Relaxed surfaces of Ni3Fe2 (I4/mmm)

Miller indices refer to the conventional cell with roughly a = 2.5 Å, c = 17.8 Å. A slab's termination, or an adsorbate's site, needn't be the most stable one. Unless it was free, the lattice is the bulk crystal's, which may come from another functional.

A (105) slab (12 Fe and 18 Ni atoms, net moment 47.4 μB), relaxed in r2SCAN:
30
Lattice="2.5027 0 0 -1.2514 10.8024 0 0 0 24.367" pbc="T T F"
Ni 0 1.437 7.147
Ni 1.251 3.563 7.115
Fe 0 5.765 7.101
Ni 1.251 7.922 7.117
Fe 0 10.099 7.089
Ni 1.251 2.101 9.119
Fe 0 4.264 9.132
Ni 1.251 6.429 9.117
Fe 0 8.599 9.129
Ni 1.251 10.767 9.121
Ni 1.251 0.66 11.15
Fe 0 2.836 11.16
Ni 1.251 5.008 11.169
Fe 0 7.173 11.167
Ni 1.251 9.343 11.176
Fe 0 1.386 13.2
Ni 1.251 3.55 13.198
Fe 0 5.722 13.207
Ni 1.251 7.899 13.217
Ni 0 10.017 13.191
Fe 0 4.294 15.235
Ni 1.251 6.457 15.248
Ni 0 8.594 15.246
Fe 1.251 10.762 15.238
Ni 1.251 2.129 15.25
Ni 0 7.122 17.22
Ni 1.251 0.636 17.25
Fe 0 2.794 17.266
Ni 1.251 4.995 17.252
Fe 1.251 9.261 17.278

A (215) slab (20 Fe and 30 Ni atoms, net moment 80.5 μB), relaxed in r2SCAN:
50
Lattice="5.5963 0 0 -2.7982 9.2398 0 0 0 23.7539" pbc="T T F"
Ni 1.101 0.741 7.169
Fe 2.921 2.492 7.17
Ni -1.132 4.46 7.221
Ni 0.554 6.254 7.224
Fe 2.347 7.989 7.167
Fe 0.512 2.902 8.047
Fe -0.046 8.439 8.05
Ni 4.485 0.97 8.116
Ni 2.23 4.715 8.102
Ni -1.666 6.556 8.163
Ni 2.25 1.371 9.203
Fe 3.934 3.211 9.243
Ni 0.016 5.06 9.235
Ni 1.683 6.891 9.224
Fe -2.222 8.744 9.243
Ni 0.007 1.706 10.258
Fe 1.677 3.552 10.273
Ni 3.354 5.417 10.267
Ni -0.555 7.23 10.278
Fe 1.113 9.084 10.273
Ni 3.359 2.032 11.346
Ni 1.125 5.756 11.34
Fe 1.684 0.187 11.359
Fe -0.558 3.892 11.37
Ni 2.799 7.561 11.358
Fe 5.035 0.515 12.384
Ni 1.118 2.374 12.408
Fe 2.793 4.219 12.395
Ni -1.12 6.085 12.396
Ni 0.554 7.89 12.414
Fe 2.8 0.854 13.481
Ni 4.47 2.701 13.496
Fe 0.566 4.562 13.481
Ni 2.234 6.416 13.476
Ni -1.675 8.229 13.487
Fe 0.544 1.195 14.511
Fe 3.901 4.903 14.51
Ni -0.004 6.755 14.53
Ni 1.663 8.586 14.519
Ni 2.227 3.035 14.551
Ni -0.008 3.437 15.638
Ni 3.345 7.09 15.591
Fe 3.965 1.505 15.707
Fe 1.725 5.208 15.704
Ni -0.552 8.931 15.652
Ni 1.125 7.392 16.53
Ni 2.811 9.187 16.533
Fe 1.556 1.914 16.583
Ni 3.376 3.666 16.585
Fe -0.668 5.657 16.587

A (001) slab (4 Fe and 6 Ni atoms, net moment 15.7 μB), relaxed in r2SCAN:
10
Lattice="2.5027 0 0 0 2.5027 0 0 0 30.0356" pbc="T T F"
Ni 0 0 7.136
Fe 1.251 1.251 8.836
Ni 0 0 10.622
Fe 1.251 1.251 12.389
Ni 0 0 14.159
Ni 1.251 1.251 15.876
Fe 0 0 17.647
Ni 1.251 1.251 19.414
Fe 0 0 21.199
Ni 1.251 1.251 22.899

A (110) slab (12 Fe and 18 Ni atoms, net moment 48.2 μB), relaxed in r2SCAN:
30
Lattice="3.5394 0 0 -1.7697 8.8059 0 0 0 22.9885" pbc="T T F"
Fe 1.77 1.791 7.026
Fe 0 7.015 7.026
Ni 0 0 7.124
Ni 0 3.544 7.165
Ni 1.77 5.262 7.165
Ni 1.77 0 8.818
Fe 0 1.76 8.843
Ni 1.77 3.527 8.839
Ni 0 5.279 8.839
Fe 1.77 7.046 8.843
Ni 0 0 10.607
Fe 1.77 1.764 10.614
Ni 0 3.541 10.615
Ni 1.77 5.265 10.615
Fe 0 7.042 10.614
Ni 1.77 0 12.381
Fe 0 1.764 12.375
Ni 1.77 3.541 12.373
Ni 0 5.265 12.373
Fe 1.77 7.042 12.375
Fe 1.77 1.76 14.146
Ni 0 3.527 14.149
Ni 1.77 5.279 14.149
Fe 0 7.046 14.146
Ni 0 0 14.171
Ni 1.77 3.544 15.823
Ni 0 5.262 15.823
Ni 1.77 0 15.864
Fe 0 1.791 15.963
Fe 1.77 7.015 15.963

A (104) slab (20 Fe and 30 Ni atoms, net moment 79.8 μB), relaxed in r2SCAN with the first 20 atoms held:
50
Lattice="2.5027 0 0 0 20.2582 0 0 0 24.8061" pbc="T T F"
Ni 1.251 8.274 10.334
Fe 0 6.116 10.547
Ni 1.251 3.955 10.758
Ni 0 1.845 10.998
Fe 1.251 19.942 11.209
Ni 0 17.785 11.422
Fe 1.251 15.627 11.634
Ni 0 13.466 11.846
Ni 1.251 11.356 12.085
Fe 0 9.195 12.297
Ni 1.251 7.037 12.51
Fe 0 4.879 12.722
Ni 1.251 2.719 12.934
Ni 0 0.608 13.173
Fe 1.251 18.706 13.385
Ni 0 16.548 13.597
Fe 1.251 14.39 13.81
Ni 0 12.229 14.021
Ni 1.251 10.119 14.261
Fe 0 7.958 14.472
Ni 0 20.22 7.133
Fe 1.251 18.11 7.337
Ni 0 15.943 7.546
Ni 1.251 13.838 7.782
Fe 0 11.72 7.929
Ni 1.251 9.571 8.194
Fe 0 7.424 8.375
Ni 1.251 5.233 8.62
Ni 0 3.113 8.853
Fe 1.251 0.98 8.976
Ni 0 19.049 9.254
Fe 1.251 16.859 9.483
Ni 0 14.698 9.679
Ni 1.251 12.567 9.897
Fe 0 10.42 10.135
Ni 1.251 5.819 14.697
Fe 0 3.665 14.885
Ni 1.251 1.512 15.121
Ni 0 19.635 15.329
Fe 1.251 17.454 15.55
Ni 0 15.235 15.811
Fe 1.251 13.103 16.011
Ni 0 10.968 16.152
Ni 1.251 8.85 16.403
Fe 0 6.661 16.654
Ni 1.251 4.516 16.828
Fe 0 2.368 17.087
Ni 1.251 0.253 17.228
Ni 0 18.423 17.476
Fe 1.251 16.292 17.611

A (107) slab (12 Fe and 18 Ni atoms, net moment 47.5 μB), relaxed in r2SCAN:
30
Lattice="2.5027 0 0 -1.2514 12.4207 0 0 0 24.463" pbc="T T F"
Ni 0 10.164 7.195
Fe 1.251 12.25 7.486
Ni 1.251 1.919 7.878
Fe 0 4.045 8.144
Ni 1.251 6.105 8.544
Ni 0 8.202 8.802
Fe 1.251 10.331 9.238
Ni 1.251 0.063 9.592
Fe 0 2.191 9.962
Ni 1.251 4.323 10.265
Ni 0 6.438 10.597
Fe 1.251 8.561 10.962
Ni 0 10.714 11.355
Fe 0 0.424 11.739
Ni 1.251 2.581 12.082
Ni 0 4.676 12.381
Fe 1.251 6.833 12.724
Ni 0 8.963 13.108
Fe 1.251 11.117 13.501
Ni 1.251 0.819 13.866
Ni 0 2.933 14.198
Fe 1.251 5.066 14.501
Ni 0 7.194 14.871
Fe 1.251 9.346 15.225
Ni 0 11.476 15.661
Ni 0 1.152 15.919
Fe 1.251 3.212 16.319
Ni 0 5.337 16.585
Fe 1.251 7.427 16.977
Ni 0 9.513 17.268

A (104) slab (20 Fe and 30 Ni atoms, net moment 79.7 μB), relaxed in r2SCAN:
50
Lattice="2.5027 0 0 0 20.2582 0 0 0 24.7792" pbc="T T F"
Ni 0 3.01 7.165
Fe 1.251 0.937 7.308
Ni 0 19.051 7.552
Fe 1.251 16.908 7.725
Ni 0 14.737 7.988
Ni 1.251 12.623 8.222
Fe 0 10.492 8.354
Ni 1.251 8.326 8.591
Fe 0 6.166 8.736
Ni 1.251 4.028 8.96
Ni 0 1.852 9.248
Fe 1.251 19.918 9.492
Ni 0 17.745 9.673
Fe 1.251 15.602 9.936
Ni 0 13.46 10.13
Ni 1.251 11.329 10.324
Fe 0 9.17 10.537
Ni 1.251 7.002 10.707
Fe 0 4.855 10.965
Ni 1.251 2.712 11.183
Ni 0 0.607 11.43
Fe 1.251 18.7 11.636
Ni 0 16.55 11.879
Fe 1.251 14.396 12.101
Ni 0 12.226 12.281
Ni 1.251 10.123 12.498
Fe 0 7.952 12.679
Ni 1.251 5.798 12.901
Fe 0 3.648 13.144
Ni 1.251 1.483 13.35
Ni 0 19.636 13.596
Fe 1.251 17.493 13.814
Ni 0 15.347 14.073
Fe 1.251 13.178 14.242
Ni 0 11.019 14.456
Ni 1.251 8.888 14.65
Fe 0 6.746 14.843
Ni 1.251 4.603 15.106
Fe 0 2.43 15.287
Ni 1.251 0.238 15.531
Ni 0 18.32 15.819
Fe 1.251 16.182 16.043
Ni 0 14.022 16.188
Fe 1.251 11.857 16.426
Ni 0 9.725 16.557
Ni 1.251 7.611 16.791
Fe 0 5.441 17.055
Ni 1.251 3.297 17.227
Fe 0 1.153 17.471
Ni 1.251 19.338 17.614

A (1 1 10) slab (18 Fe and 27 Ni atoms, net moment 72.7 μB), relaxed in r2SCAN:
45
Lattice="3.5394 0 0 0 12.4836 0 0 0 24.1586" pbc="T T F"
Ni 0 2.447 7.194
Fe 0 4.994 7.169
Ni 0 7.515 7.215
Fe 0 10.03 7.161
Ni 0 12.475 7.207
Ni 1.77 1.19 8.264
Fe 1.77 3.682 8.322
Ni 1.77 6.188 8.277
Fe 1.77 8.699 8.339
Ni 1.77 11.209 8.278
Fe 0 2.455 9.599
Ni 0 4.957 9.576
Fe 0 7.449 9.614
Ni 0 9.959 9.574
Ni 0 12.431 9.587
Fe 1.77 1.205 10.82
Ni 1.77 3.712 10.84
Fe 1.77 6.211 10.835
Ni 1.77 8.716 10.847
Ni 1.77 11.178 10.8
Ni 0 2.448 12.079
Fe 0 4.957 12.088
Ni 0 7.459 12.105
Ni 0 9.922 12.054
Fe 0 12.424 12.071
Ni 1.77 1.185 13.319
Fe 1.77 3.692 13.339
Ni 1.77 8.665 13.311
Fe 1.77 11.17 13.323
Ni 1.77 6.202 13.359
Fe 0 9.932 14.544
Fe 0 2.442 14.56
Ni 0 4.95 14.572
Ni 0 7.421 14.585
Ni 0 12.423 14.583
Fe 1.77 1.215 15.837
Fe 1.77 8.681 15.819
Ni 1.77 3.707 15.895
Ni 1.77 6.172 15.881
Ni 1.77 11.193 15.882
Ni 0 9.866 16.943
Ni 0 2.45 16.964
Ni 0 4.906 16.952
Fe 0 7.351 16.997
Fe 0 12.387 16.989

A (103) slab (10 Fe and 15 Ni atoms, net moment 40 μB), relaxed in r2SCAN with the first 9 atoms held:
25
Lattice="2.5027 0 0 -1.2514 9.5728 0 0 0 25.1946" pbc="T T F"
Ni 0 2.279 10.762
Fe 1.251 0.157 11.218
Ni 1.251 7.61 11.675
Fe 0 5.49 12.131
Ni 1.251 3.367 12.587
Ni 0 1.298 13.065
Fe 0 8.748 13.52
Ni 1.251 6.628 13.977
Fe 0 4.509 14.433
Ni 1.251 9.541 7.137
Fe 0 7.469 7.573
Ni 1.251 5.343 8.031
Ni 0 3.274 8.49
Fe 1.251 1.179 8.858
Ni 1.251 8.613 9.377
Fe 0 6.469 9.853
Ni 1.251 4.346 10.281
Ni 1.251 2.409 14.902
Ni 0 0.319 15.347
Fe 0 7.757 15.815
Ni 1.251 5.589 16.323
Fe 0 3.508 16.778
Ni 1.251 1.409 17.133
Ni 1.251 8.938 17.621
Fe 0 6.839 17.996

A (109) slab (14 Fe and 21 Ni atoms, net moment 55.4 μB), relaxed in r2SCAN:
35
Lattice="2.5027 0 0 -1.2514 14.2963 0 0 0 25.8914" pbc="T T F"
Ni 0 8.821 7.231
Fe 1.251 10.849 7.788
Ni 0 12.875 8.408
Ni 0 6.742 8.667
Fe 0 0.655 8.956
Fe 1.251 8.756 9.303
Ni 1.251 2.661 9.59
Ni 0 10.842 9.9
Ni 0 4.72 10.071
Fe 1.251 12.911 10.516
Fe 1.251 6.79 10.773
Ni 1.251 0.697 11.09
Ni 0 8.884 11.459
Ni 0 2.752 11.67
Fe 1.251 10.954 12.063
Fe 1.251 4.826 12.256
Ni 0 13.035 12.67
Ni 0 6.905 12.946
Ni 0 0.775 13.222
Fe 1.251 8.984 13.635
Fe 1.251 2.856 13.828
Ni 0 11.058 14.222
Ni 0 4.926 14.432
Ni 1.251 13.113 14.802
Fe 1.251 7.02 15.118
Fe 1.251 0.899 15.376
Ni 0 9.09 15.82
Ni 0 2.968 15.991
Ni 1.251 11.149 16.301
Fe 1.251 5.054 16.589
Fe 0 13.155 16.936
Ni 0 7.067 17.224
Ni 0 0.934 17.483
Fe 1.251 2.961 18.103
Ni 0 4.988 18.66

A (318) slab (28 Fe and 42 Ni atoms, net moment 112.7 μB), relaxed in r2SCAN with the first 26 atoms held:
70
Lattice="7.9144 0 0 2.3743 9.3577 0 0 0 24.4211" pbc="T T F"
Ni 1.583 4.942 10.339
Ni 3.166 6.825 10.504
Fe 4.749 8.762 10.648
Ni 3.957 1.339 10.794
Fe 5.54 3.273 10.94
Ni 7.123 5.21 11.084
Ni 8.706 7.093 11.248
Fe 2.374 9.03 11.393
Ni 1.583 1.606 11.539
Fe 3.166 3.541 11.684
Ni 4.749 5.478 11.829
Ni 6.332 7.361 11.993
Fe 7.914 9.298 12.138
Ni 7.123 1.874 12.283
Fe 8.706 3.808 12.429
Ni 2.374 5.746 12.574
Ni 3.957 7.628 12.738
Fe 3.166 0.208 12.882
Ni 4.749 2.142 13.028
Fe 6.332 4.076 13.174
Ni 7.914 6.013 13.318
Ni 9.497 7.896 13.483
Fe 0.791 0.476 13.627
Ni 2.374 2.41 13.773
Fe 3.957 4.344 13.919
Ni 5.54 6.281 14.063
Ni 7.879 0.094 7.157
Fe 1.733 1.904 7.359
Ni 3.135 3.959 7.495
Ni 4.721 5.834 7.659
Fe 6.465 7.63 7.772
Ni 5.565 0.297 7.861
Fe 7.149 2.226 8.026
Ni 8.729 4.13 8.149
Ni 2.367 6.07 8.31
Fe 3.942 7.979 8.373
Ni 3.194 0.462 8.532
Fe 4.703 2.467 8.614
Ni 6.326 4.395 8.809
Ni 7.928 6.252 9.015
Fe 9.452 8.206 9.102
Ni 0.798 0.784 9.305
Fe 2.383 2.716 9.47
Ni 3.964 4.661 9.6
Ni 5.549 6.56 9.767
Fe 7.135 8.484 9.916
Ni 6.327 1.079 10.045
Fe 7.913 3.015 10.21
Ni 7.114 8.176 14.201
Fe 6.331 0.739 14.36
Ni 7.907 2.672 14.524
Fe 1.562 4.629 14.646
Ni 3.15 6.549 14.792
Ni 4.74 8.441 14.953
Fe 3.956 1.041 15.092
Ni 5.552 2.98 15.332
Fe 7.174 4.871 15.487
Ni 8.673 6.857 15.544
Ni 2.367 8.708 15.753
Fe 1.632 1.262 15.943
Ni 3.132 3.291 16.013
Fe 4.737 5.141 16.147
Ni 6.336 7.039 16.231
Ni 7.886 8.985 16.421
Fe 7.103 1.539 16.518
Ni 8.743 3.422 16.674
Fe 2.221 5.496 16.794
Ni 3.972 7.276 16.898
Ni 5.558 9.125 17.065
Fe 4.509 1.801 17.215

A (318) slab (28 Fe and 42 Ni atoms, net moment 112.5 μB), relaxed in r2SCAN:
70
Lattice="7.9144 0 0 2.3743 9.3577 0 0 0 24.4026" pbc="T T F"
Ni 2.373 6.134 7.224
Fe 4.107 7.882 7.317
Ni 3.135 0.625 7.454
Fe 4.885 2.461 7.622
Ni 6.313 4.484 7.788
Ni 7.939 6.338 7.911
Fe 9.533 8.237 7.991
Ni 0.825 0.784 8.13
Fe 2.397 2.773 8.26
Ni 3.976 4.67 8.368
Ni 5.569 6.567 8.592
Fe 7.079 8.516 8.631
Ni 6.346 1.024 8.82
Fe 7.867 2.986 8.89
Ni 1.558 4.901 9.113
Ni 3.182 6.819 9.326
Fe 4.758 8.784 9.466
Ni 3.983 1.356 9.603
Fe 5.56 3.276 9.769
Ni 7.151 5.2 9.913
Ni 8.714 7.116 10.051
Fe 2.39 9.038 10.211
Ni 1.583 1.645 10.312
Fe 3.177 3.558 10.493
Ni 4.765 5.482 10.644
Ni 6.342 7.38 10.798
Fe 7.92 9.31 10.94
Ni 7.132 1.885 11.068
Fe 8.705 3.81 11.243
Ni 2.375 5.746 11.37
Ni 3.96 7.633 11.546
Fe 3.169 0.224 11.686
Ni 4.753 2.145 11.838
Fe 6.33 4.071 11.999
Ni 7.915 6.019 12.124
Ni 9.496 7.89 12.278
Fe 0.793 0.481 12.404
Ni 2.37 2.407 12.564
Fe 3.954 4.328 12.717
Ni 5.537 6.277 12.856
Ni 7.123 8.163 13.033
Fe 6.333 0.742 13.16
Ni 7.906 2.667 13.334
Fe 1.577 4.6 13.463
Ni 3.155 6.529 13.604
Ni 4.733 8.427 13.759
Fe 3.946 0.994 13.909
Ni 5.54 2.907 14.091
Fe 7.108 4.871 14.191
Ni 8.698 6.794 14.351
Ni 2.346 8.709 14.489
Fe 1.563 1.276 14.633
Ni 3.14 3.196 14.8
Fe 4.739 5.125 14.936
Ni 6.316 7.091 15.076
Ni 7.939 9.008 15.289
Fe 7.171 1.566 15.513
Ni 8.691 3.528 15.582
Fe 2.419 5.394 15.771
Ni 3.928 7.342 15.811
Ni 5.522 9.24 16.034
Fe 4.726 1.779 16.142
Ni 6.298 3.768 16.273
Fe 7.879 5.672 16.411
Ni 9.473 7.572 16.491
Ni 0.81 0.068 16.615
Fe 2.238 2.091 16.781
Ni 3.988 3.927 16.948
Fe 5.391 6.028 17.085
Ni 7.125 7.776 17.179
